Relaxed surfaces of SeAg2O4 (Fddd)

Miller indices refer to the conventional cell with roughly a = 6.1 Å, b = 13.1 Å, c = 10.4 Å. A slab's termination, or an adsorbate's site, needn't be the most stable one. Unless it was free, the lattice is the bulk crystal's, which may come from another functional.

A (001) slab (8 Ag, 16 O and 4 Se atoms), relaxed in r2SCAN:
28
Lattice="5.8172 0 0 -2.9086 6.4113 0 0 0 24.6767" pbc="T T F"
O 1.605 0.546 7.196
O -0.15 2.66 7.196
Ag -0.727 4.808 7.688
Se 0.727 1.603 8.1
Ag 2.181 4.808 8.96
O -0.249 0.686 9.114
O 1.703 2.52 9.114
O -1.669 3.878 10.016
O 0.215 5.739 10.016
Ag 3.636 1.603 10.3
Se -0.727 4.808 11.016
Ag 0.727 1.603 11.427
O 0.194 3.84 11.988
O -1.649 5.777 11.988
O 4.557 0.634 12.689
O 2.714 2.572 12.689
Ag 2.181 4.808 13.249
Se 3.636 1.603 13.661
Ag -0.727 4.808 14.377
O 2.694 0.672 14.661
O 4.577 2.534 14.661
O 1.206 3.892 15.563
O 3.157 5.725 15.563
Ag 0.727 1.603 15.717
Se 2.181 4.808 16.576
Ag 3.636 1.603 16.989
O 3.059 3.752 17.481
O 1.304 5.865 17.481
